Relaxed structures: Be2CuGaS4

In Be2CuGaS4, every Ga atom was replaced by Al or In. Each began in the structure of Be2CuGaS4, and the atoms and the lattice relaxed within its symmetry.

Be2CuGaS4 (I-42m), relaxed in r2SCAN+D4:
{"group": "I-42m", "cell": {"a": 5.056, "c": 10.168}, "sites": [["Be", "4d", 0, 0.5, 0.25], ["Cu", "2a", 0, 0, 0], ["Ga", "2b", 0, 0, 0.5], ["S", "8i", 0.2492, 0.2492, 0.8636]]}

Be2CuAlS4 (I-42m), relaxed in PBEsol:
{"group": "I-42m", "cell": {"a": 5.019, "c": 10.2}, "sites": [["Al", "2b", 0, 0, 0.5], ["Be", "4d", 0, 0.5, 0.25], ["Cu", "2a", 0, 0, 0], ["S", "8i", 0.2498, 0.2498, 0.8639]]}

Be2CuInS4 (I-42m), relaxed in PBEsol:
{"group": "I-42m", "cell": {"a": 5.112, "c": 10.557}, "sites": [["Be", "4d", 0, 0.5, 0.25], ["Cu", "2a", 0, 0, 0], ["In", "2b", 0, 0, 0.5], ["S", "8i", 0.2339, 0.2339, 0.8571]]}

Be2CuInS4 (I-42m), relaxed in r2SCAN+D4:
{"group": "I-42m", "cell": {"a": 5.123, "c": 10.622}, "sites": [["Be", "4d", 0, 0.5, 0.25], ["Cu", "2a", 0, 0, 0], ["In", "2b", 0, 0, 0.5], ["S", "8i", 0.2355, 0.2355, 0.8572]]}

Be2CuInS4 (I-42m), held on the lattice of Be2CuGaS4, relaxed in r2SCAN:
{"group": "I-42m", "cell": {"a": 5.076, "c": 10.203}, "sites": [["Be", "4d", 0, 0.5, 0.25], ["Cu", "2a", 0, 0, 0], ["In", "2b", 0, 0, 0.5], ["S", "8i", 0.2342, 0.2342, 0.8563]]}

Be2CuInS4 (I-42m), held on the lattice of Be2CuGaS4, relaxed in PBEsol:
{"group": "I-42m", "cell": {"a": 5.044, "c": 10.142}, "sites": [["Be", "4d", 0, 0.5, 0.25], ["Cu", "2a", 0, 0, 0], ["In", "2b", 0, 0, 0.5], ["S", "8i", 0.2328, 0.2328, 0.8559]]}
